Relaxed structures from a DFT study of SiH3Cl adsorbed on Si-terminated MnP-type RhSi(011) (axes b < a < c)

They can include metastable forms and reference structures, such as a clean host or a free molecule. Learned potentials proposed many of the starting structures, and made any amorphous part.

A slab (ClH3Rh48Si49), relaxed in rev-vdW-DF2 with the first 48 atoms held:
101
Lattice="13.2151 0 0 -5.5688 11.9845 0 0 0 25" pbc="T T F"
Si 12.645 1.027 6
Si 5.431 1.414 6
Si 7.949 4.023 6
Si 0.735 4.41 6
Si 3.253 7.019 6
Si 9.255 7.406 6
Si -1.443 10.016 6
Si 4.559 10.403 6
Rh 10.353 0.718 6.726
Rh 1.421 2.201 6.726
Rh 5.657 3.714 6.726
Rh 9.94 5.197 6.726
Rh 0.961 6.71 6.726
Rh 5.244 8.194 6.726
Rh -3.735 9.707 6.726
Rh 0.548 11.19 6.726
Rh 3.475 0.243 6.992
Rh 7.711 1.756 6.992
Rh -1.221 3.239 6.992
Rh 3.015 4.752 6.992
Rh 7.298 6.235 6.992
Rh -1.681 7.748 6.992
Rh 2.602 9.231 6.992
Rh 6.838 10.744 6.992
Si 3.701 2.543 7.718
Si 9.702 2.93 7.718
Si -0.995 5.539 7.718
Si 5.006 5.926 7.718
Si 7.524 8.535 7.718
Si 0.31 8.922 7.718
Si 2.828 11.531 7.718
Si -4.386 11.918 7.718
Si 0.161 2.173 8.795
Si 6.162 2.559 8.795
Si 8.68 5.169 8.795
Si 1.466 5.556 8.795
Si 3.984 8.165 8.795
Si -3.23 8.552 8.795
Si -0.712 11.161 8.795
Si 5.289 11.548 8.795
Rh 6.848 0.35 9.521
Rh 11.084 1.863 9.521
Rh 2.152 3.346 9.521
Rh 6.388 4.859 9.521
Rh -2.544 6.343 9.521
Rh 1.692 7.856 9.521
Rh 5.975 9.339 9.521
Rh -3.004 10.852 9.521
Rh 4.222 1.396 9.731
Rh 8.438 2.92 9.74
Rh 8.055 7.39 9.727
Rh -0.953 8.906 9.719
Rh 7.569 11.908 9.741
Rh -0.467 4.403 9.752
Rh 3.764 5.93 9.802
Rh 3.333 10.374 9.77
Si 5.786 7.087 10.435
Si 9.115 0.719 10.484
Si 1.936 1.075 10.471
Si 4.432 3.696 10.484
Si 10.448 4.079 10.49
Si -0.258 6.709 10.469
Si 8.256 9.7 10.487
Si 1.041 10.068 10.471
Si 0.904 3.432 11.633
Si 2.244 6.812 11.641
Si 4.749 9.476 11.614
Si 5.62 0.463 11.667
Si 11.697 0.794 11.666
Si 6.992 3.787 11.673
Si 9.429 6.441 11.667
Si -2.371 9.758 11.655
Rh 3.325 0.143 12.245
Rh 7.104 6.16 12.238
Rh -1.67 7.534 12.201
Rh 7.694 1.584 12.289
Rh -1.393 3.159 12.28
Rh 6.834 10.562 12.28
Rh 2.933 4.589 12.385
Rh 0.717 1.145 12.488
Rh 4.985 2.646 12.512
Rh 9.22 4.166 12.503
Rh 0.326 5.616 12.531
Rh 4.495 7.142 12.522
Rh 8.838 8.619 12.498
Rh 2.488 9.08 12.454
Rh -0.134 10.113 12.477
Rh 4.127 11.625 12.49
Si 9.929 1.946 13.05
Si 2.699 2.305 13.043
Si 6.534 8.328 13.03
Si -4.142 10.92 13.039
Si 1.821 11.329 13.048
Si 5.219 4.936 13.07
Si -1.99 5.344 13.07
Si 0.466 7.926 13.339
H 1.752 5.125 13.562
Si 3.708 8.44 14.362
H 4.611 9.471 14.981
Cl 0.315 7.897 15.438
H 3.171 7.606 15.482

A slab (ClH3Rh48Si49), relaxed in rev-vdW-DF2 with the first 48 atoms held:
101
Lattice="13.2151 0 0 -5.5688 11.9845 0 0 0 25" pbc="T T F"
Si 12.645 1.027 6
Si 5.431 1.414 6
Si 7.949 4.023 6
Si 0.735 4.41 6
Si 3.253 7.019 6
Si 9.255 7.406 6
Si -1.443 10.016 6
Si 4.559 10.403 6
Rh 10.353 0.718 6.726
Rh 1.421 2.201 6.726
Rh 5.657 3.714 6.726
Rh 9.94 5.197 6.726
Rh 0.961 6.71 6.726
Rh 5.244 8.194 6.726
Rh -3.735 9.707 6.726
Rh 0.548 11.19 6.726
Rh 3.475 0.243 6.992
Rh 7.711 1.756 6.992
Rh -1.221 3.239 6.992
Rh 3.015 4.752 6.992
Rh 7.298 6.235 6.992
Rh -1.681 7.748 6.992
Rh 2.602 9.231 6.992
Rh 6.838 10.744 6.992
Si 3.701 2.543 7.718
Si 9.702 2.93 7.718
Si -0.995 5.539 7.718
Si 5.006 5.926 7.718
Si 7.524 8.535 7.718
Si 0.31 8.922 7.718
Si 2.828 11.531 7.718
Si -4.386 11.918 7.718
Si 0.161 2.173 8.795
Si 6.162 2.559 8.795
Si 8.68 5.169 8.795
Si 1.466 5.556 8.795
Si 3.984 8.165 8.795
Si -3.23 8.552 8.795
Si -0.712 11.161 8.795
Si 5.289 11.548 8.795
Rh 6.848 0.35 9.521
Rh 11.084 1.863 9.521
Rh 2.152 3.346 9.521
Rh 6.388 4.859 9.521
Rh -2.544 6.343 9.521
Rh 1.692 7.856 9.521
Rh 5.975 9.339 9.521
Rh -3.004 10.852 9.521
Rh 4.223 1.403 9.749
Rh 8.441 2.917 9.731
Rh -0.478 4.391 9.73
Rh 3.751 5.912 9.73
Rh 8.043 7.388 9.736
Rh -0.95 8.915 9.734
Rh 3.349 10.384 9.729
Rh 7.572 11.91 9.737
Si 9.128 0.709 10.48
Si 1.93 1.081 10.5
Si 4.457 3.691 10.52
Si 10.446 4.082 10.48
Si -0.268 6.7 10.482
Si 5.751 7.077 10.481
Si 8.255 9.699 10.486
Si 1.056 10.071 10.476
Si 5.611 0.473 11.636
Si 0.909 3.464 11.644
Si 6.985 3.791 11.642
Si 11.711 0.804 11.663
Si 9.436 6.47 11.664
Si 2.313 6.777 11.654
Si 4.746 9.464 11.662
Si -2.389 9.803 11.662
Rh 3.036 4.555 12.246
Rh 3.317 0.184 12.297
Rh 7.697 1.587 12.272
Rh -1.385 3.176 12.268
Rh 7.128 6.156 12.273
Rh -1.679 7.584 12.264
Rh 2.44 9.159 12.253
Rh 6.841 10.58 12.274
Rh 0.718 1.176 12.524
Rh 9.224 4.172 12.489
Rh 0.321 5.636 12.503
Rh 4.533 7.168 12.498
Rh 8.84 8.644 12.508
Rh -0.158 10.17 12.495
Rh 4.139 11.637 12.505
Rh 5.046 2.587 12.771
Si 9.937 1.96 13.03
Si -1.989 5.351 13.041
Si 0.548 7.947 13.037
Si 6.536 8.342 13.038
Si 1.841 11.33 13.034
Si 2.665 2.381 13.087
Si 5.222 4.979 13.066
Si -4.147 10.948 13.074
H 4.833 1.642 14.12
Si 6.173 2.58 14.924
H 7.367 3.483 14.866
H 6.592 1.315 15.6
Cl 4.918 3.559 16.317

A slab (ClH3Rh48Si49), relaxed in rev-vdW-DF2 with the first 48 atoms held:
101
Lattice="13.2151 0 0 -5.5688 11.9845 0 0 0 25" pbc="T T F"
Si 12.645 1.027 6
Si 5.431 1.414 6
Si 7.949 4.023 6
Si 0.735 4.41 6
Si 3.253 7.019 6
Si 9.255 7.406 6
Si -1.443 10.016 6
Si 4.559 10.403 6
Rh 10.353 0.718 6.726
Rh 1.421 2.201 6.726
Rh 5.657 3.714 6.726
Rh 9.94 5.197 6.726
Rh 0.961 6.71 6.726
Rh 5.244 8.194 6.726
Rh -3.735 9.707 6.726
Rh 0.548 11.19 6.726
Rh 3.475 0.243 6.992
Rh 7.711 1.756 6.992
Rh -1.221 3.239 6.992
Rh 3.015 4.752 6.992
Rh 7.298 6.235 6.992
Rh -1.681 7.748 6.992
Rh 2.602 9.231 6.992
Rh 6.838 10.744 6.992
Si 3.701 2.543 7.718
Si 9.702 2.93 7.718
Si -0.995 5.539 7.718
Si 5.006 5.926 7.718
Si 7.524 8.535 7.718
Si 0.31 8.922 7.718
Si 2.828 11.531 7.718
Si -4.386 11.918 7.718
Si 0.161 2.173 8.795
Si 6.162 2.559 8.795
Si 8.68 5.169 8.795
Si 1.466 5.556 8.795
Si 3.984 8.165 8.795
Si -3.23 8.552 8.795
Si -0.712 11.161 8.795
Si 5.289 11.548 8.795
Rh 6.848 0.35 9.521
Rh 11.084 1.863 9.521
Rh 2.152 3.346 9.521
Rh 6.388 4.859 9.521
Rh -2.544 6.343 9.521
Rh 1.692 7.856 9.521
Rh 5.975 9.339 9.521
Rh -3.004 10.852 9.521
Rh 4.221 1.394 9.728
Rh 8.446 2.922 9.738
Rh 3.745 5.908 9.745
Rh 8.042 7.385 9.732
Rh -0.946 8.915 9.724
Rh 3.348 10.383 9.731
Rh 7.57 11.913 9.738
Rh -0.464 4.414 9.773
Si 9.126 0.709 10.485
Si 1.932 1.074 10.47
Si 4.441 3.698 10.469
Si 10.452 4.066 10.508
Si -0.252 6.712 10.487
Si 5.752 7.077 10.479
Si 8.249 9.695 10.48
Si 1.06 10.069 10.484
Si 0.891 3.423 11.617
Si 2.276 6.81 11.646
Si 5.617 0.465 11.663
Si 11.69 0.811 11.666
Si 7.009 3.796 11.662
Si 9.431 6.452 11.652
Si 4.733 9.46 11.663
Si -2.383 9.755 11.655
Rh 3.313 0.152 12.243
Rh -1.655 7.536 12.235
Rh 7.703 1.586 12.269
Rh -1.384 3.159 12.339
Rh 2.957 4.582 12.306
Rh 7.132 6.164 12.27
Rh 2.434 9.16 12.273
Rh 6.837 10.573 12.264
Rh 0.713 1.161 12.495
Rh 4.998 2.648 12.499
Rh 9.228 4.162 12.526
Rh 4.521 7.157 12.482
Rh 8.837 8.621 12.499
Rh -0.168 10.149 12.492
Rh 4.135 11.634 12.504
Rh 0.32 5.588 12.7
Si 2.715 2.31 13.028
Si 5.23 4.952 13.03
Si 6.523 8.34 13.032
Si -4.148 10.926 13.037
Si 1.832 11.328 13.047
Si 9.93 1.944 13.082
Si -2.025 5.353 13.069
Si 0.536 7.981 13.161
H 1.738 4.953 13.548
Si 0.061 5.551 15.039
Cl 0.796 7.574 15.591
H -1.284 5.629 15.707
H 0.903 4.682 15.916

A slab (ClH3Rh48Si49), relaxed in rev-vdW-DF2 with the first 48 atoms held:
101
Lattice="13.2151 0 0 -5.5688 11.9845 0 0 0 25" pbc="T T F"
Si 12.645 1.027 6
Si 5.431 1.414 6
Si 7.949 4.023 6
Si 0.735 4.41 6
Si 3.253 7.019 6
Si 9.255 7.406 6
Si -1.443 10.016 6
Si 4.559 10.403 6
Rh 10.353 0.718 6.726
Rh 1.421 2.201 6.726
Rh 5.657 3.714 6.726
Rh 9.94 5.197 6.726
Rh 0.961 6.71 6.726
Rh 5.244 8.194 6.726
Rh -3.735 9.707 6.726
Rh 0.548 11.19 6.726
Rh 3.475 0.243 6.992
Rh 7.711 1.756 6.992
Rh -1.221 3.239 6.992
Rh 3.015 4.752 6.992
Rh 7.298 6.235 6.992
Rh -1.681 7.748 6.992
Rh 2.602 9.231 6.992
Rh 6.838 10.744 6.992
Si 3.701 2.543 7.718
Si 9.702 2.93 7.718
Si -0.995 5.539 7.718
Si 5.006 5.926 7.718
Si 7.524 8.535 7.718
Si 0.31 8.922 7.718
Si 2.828 11.531 7.718
Si -4.386 11.918 7.718
Si 0.161 2.173 8.795
Si 6.162 2.559 8.795
Si 8.68 5.169 8.795
Si 1.466 5.556 8.795
Si 3.984 8.165 8.795
Si -3.23 8.552 8.795
Si -0.712 11.161 8.795
Si 5.289 11.548 8.795
Rh 6.848 0.35 9.521
Rh 11.084 1.863 9.521
Rh 2.152 3.346 9.521
Rh 6.388 4.859 9.521
Rh -2.544 6.343 9.521
Rh 1.692 7.856 9.521
Rh 5.975 9.339 9.521
Rh -3.004 10.852 9.521
Rh 4.223 1.397 9.728
Rh 8.441 2.919 9.731
Rh -0.476 4.39 9.726
Rh 3.746 5.916 9.733
Rh 8.043 7.388 9.729
Rh -0.947 8.907 9.735
Rh 3.35 10.385 9.733
Rh 7.568 11.907 9.731
Si 9.126 0.71 10.487
Si 1.929 1.085 10.476
Si 4.431 3.706 10.485
Si 10.446 4.083 10.479
Si -0.255 6.681 10.52
Si 5.753 7.078 10.483
Si 8.253 9.695 10.485
Si 1.056 10.074 10.479
Si 0.921 3.484 11.649
Si 5.624 0.484 11.659
Si 11.707 0.806 11.66
Si 7.015 3.804 11.662
Si 9.442 6.47 11.658
Si 2.313 6.797 11.659
Si 4.747 9.467 11.665
Si -2.378 9.785 11.66
Rh 3.318 0.179 12.255
Rh 7.72 1.596 12.272
Rh -1.378 3.18 12.253
Rh 3.021 4.585 12.274
Rh 7.143 6.175 12.267
Rh -1.67 7.576 12.276
Rh 2.444 9.171 12.27
Rh 6.844 10.58 12.267
Rh 0.718 1.181 12.493
Rh 5.025 2.653 12.509
Rh 9.24 4.175 12.5
Rh 4.541 7.172 12.5
Rh 8.844 8.642 12.51
Rh -0.155 10.181 12.499
Rh 4.151 11.644 12.51
Rh 0.338 5.643 12.623
Si 2.722 2.349 13.026
Si 5.25 4.962 13.048
Si 0.539 7.989 13.035
Si 6.539 8.349 13.044
Si -4.144 10.952 13.04
Si 1.846 11.351 13.04
Si 9.948 1.967 13.057
Si -2 5.357 13.058
H 0.824 5.456 14.45
H 0.55 3.034 15.088
Si 0.494 4.442 15.558
Cl -1.407 4.872 16.277
H 1.458 4.699 16.665

A slab (ClH3Rh48Si49), relaxed in rev-vdW-DF2 with the first 48 atoms held:
101
Lattice="13.2151 0 0 -5.5688 11.9845 0 0 0 25" pbc="T T F"
Si 12.645 1.027 6
Si 5.431 1.414 6
Si 7.949 4.023 6
Si 0.735 4.41 6
Si 3.253 7.019 6
Si 9.255 7.406 6
Si -1.443 10.016 6
Si 4.559 10.403 6
Rh 10.353 0.718 6.726
Rh 1.421 2.201 6.726
Rh 5.657 3.714 6.726
Rh 9.94 5.197 6.726
Rh 0.961 6.71 6.726
Rh 5.244 8.194 6.726
Rh -3.735 9.707 6.726
Rh 0.548 11.19 6.726
Rh 3.475 0.243 6.992
Rh 7.711 1.756 6.992
Rh -1.221 3.239 6.992
Rh 3.015 4.752 6.992
Rh 7.298 6.235 6.992
Rh -1.681 7.748 6.992
Rh 2.602 9.231 6.992
Rh 6.838 10.744 6.992
Si 3.701 2.543 7.718
Si 9.702 2.93 7.718
Si -0.995 5.539 7.718
Si 5.006 5.926 7.718
Si 7.524 8.535 7.718
Si 0.31 8.922 7.718
Si 2.828 11.531 7.718
Si -4.386 11.918 7.718
Si 0.161 2.173 8.795
Si 6.162 2.559 8.795
Si 8.68 5.169 8.795
Si 1.466 5.556 8.795
Si 3.984 8.165 8.795
Si -3.23 8.552 8.795
Si -0.712 11.161 8.795
Si 5.289 11.548 8.795
Rh 6.848 0.35 9.521
Rh 11.084 1.863 9.521
Rh 2.152 3.346 9.521
Rh 6.388 4.859 9.521
Rh -2.544 6.343 9.521
Rh 1.692 7.856 9.521
Rh 5.975 9.339 9.521
Rh -3.004 10.852 9.521
Rh 4.226 1.398 9.737
Rh 8.448 2.928 9.744
Rh -0.478 4.395 9.726
Rh 3.746 5.914 9.728
Rh -0.95 8.908 9.738
Rh 3.352 10.39 9.74
Rh 7.568 11.905 9.73
Rh 8.037 7.382 9.752
Si 9.116 0.715 10.501
Si 1.926 1.081 10.48
Si 4.423 3.705 10.467
Si 10.433 4.094 10.497
Si -0.267 6.698 10.485
Si 5.746 7.077 10.479
Si 8.253 9.7 10.476
Si 1.058 10.075 10.487
Si 7.008 3.764 11.615
Si 9.457 6.432 11.638
Si 5.639 0.458 11.665
Si 11.691 0.789 11.659
Si 0.894 3.451 11.651
Si 2.319 6.791 11.661
Si 4.749 9.448 11.661
Si -2.37 9.779 11.666
Rh -1.421 3.166 12.224
Rh 3.004 4.568 12.242
Rh 3.319 0.173 12.26
Rh 7.716 1.576 12.298
Rh 7.17 6.115 12.35
Rh -1.684 7.556 12.281
Rh 2.45 9.158 12.272
Rh 6.842 10.566 12.266
Rh 0.703 1.164 12.499
Rh 5.017 2.636 12.485
Rh 0.325 5.632 12.502
Rh 4.555 7.147 12.505
Rh 8.845 8.62 12.478
Rh -0.148 10.158 12.509
Rh 4.143 11.617 12.5
Rh 9.191 4.146 12.744
Si 2.703 2.342 13.032
Si 5.214 4.93 13.029
Si 0.549 7.941 13.04
Si 6.546 8.335 13.04
Si -4.144 10.934 13.029
Si -1.953 5.323 13.074
Si 1.845 11.34 13.093
Si 9.993 1.896 13.2
H 8.063 5.187 13.623
H 9.903 1.963 14.916
Si 8.999 3.384 14.94
H 7.802 2.854 15.658
Cl 10.094 4.412 16.39
